FeRuO4 (Imm2)

This crystal was derived from FeIrO4 (I41md; itself a constructed crystal) by replacing Ir by Sb, then replacing Sb by Ru.

How was it computed?
We optimised the atoms and lattice with plane-wave PBEsol, keeping the symmetry. For comparison we relaxed it with the machine-learned potential CHGNet 0.3.0.

Computing times, on virtual CPUs of a shared Intel Xeon server
Method | k-points | One run
PBEsol | 7×7×7 | 3 min on 1 CPU
r2SCAN | 7×7×7 | 4.5 min on 1 CPU
CHGNet 0.3.0 | n/a | under 1 s on 1 CPU
One run is the wall time to compute the 12-atom cell from scratch, at fixed geometry with those k-points, plus any analysis of its bands, orbitals and charges, which differs between methods.

To within 0.02 Å, the relaxed crystal has the higher symmetry I41md. In a test of crystals so near a higher symmetry, about one in twenty had stopped over 1 meV per atom short of its minimum. PBEsol often misses the gap of magnetic compounds like this one. The density of states is a broadened average over interpolated bands, and can be 20% or more from the value at the Fermi level itself. Bulk FeRuO4 was computed with one antiparallel order, which can lower its symmetry. At its relaxed geometry under PBEsol, the parallel order ends about 35 meV per magnetic atom higher, and no other order was tried. A review of the runs doubts the volume per atom, band gap, density of states and formation energy from r2SCAN, as the run may have ended in a false, metastable or unconverged electronic or spin state.

Where are the atoms?
data_FeRuO4
_symmetry_space_group_name_H-M 'Imm2'
_symmetry_Int_Tables_number 44
_cell_length_a 6.191
_cell_length_b 6.192
_cell_length_c 5.916
_cell_angle_alpha 90
_cell_angle_beta 90
_cell_angle_gamma 90
loop_
_atom_site_label
_atom_site_fract_x
_atom_site_fract_y
_atom_site_fract_z
O1 0.1963 0 0.0175
O2 0 0.3037 0.2674
O3 0.1927 0 0.5007
O4 0 0.3073 0.7507
Fe1 0 0 0.2582
Fe2 0.5 0 0.0079
Ru1 0 0 0.7603
Ru2 0 0.5 0.0101

What does the calculation predict?
Method | Formation energy (eV/atom) | Volume per atom (Å³) | Bulk modulus (GPa) | Density of states within 0.4 eV of E_F (states/eV per atom)
PBEsol | −1.221 | 9.45 | n/a | 0.71
CHGNet 0.3.0 | n/a | 10.80 | 125 | n/a

It has no band gap in PBEsol, and the states at the Fermi level are mainly Fe d, Ru d and O p. The hybrid HSE06 in a DFT program has no result, as its electronic state failed the program's own checks. PBEsol+DMFT in the program w2dynamics has no result, as it moved more charge than its fixed density allows.

What is known of its stability?
At 0 K, CHGNet 0.3.0 finds no imaginary vibration at the zone centre.